Relaxed crystal structures

CdSiAs2 (C222), relaxed in r2SCAN+rVV10:
{"group": "C222", "cell": {"a": 5.946, "b": 16.4, "c": 5.82}, "sites": [["Cd", "2a", 0, 0, 0], ["Si", "2c", 0.5, 0, 0.5], ["Cd", "4h", 0, 0.1743, 0.5], ["Si", "4g", 0, 0.6631, 0], ["As", "8l", 0.2798, 0.0849, 0.2615], ["As", "4k", 0.25, 0.25, 0.799]]}
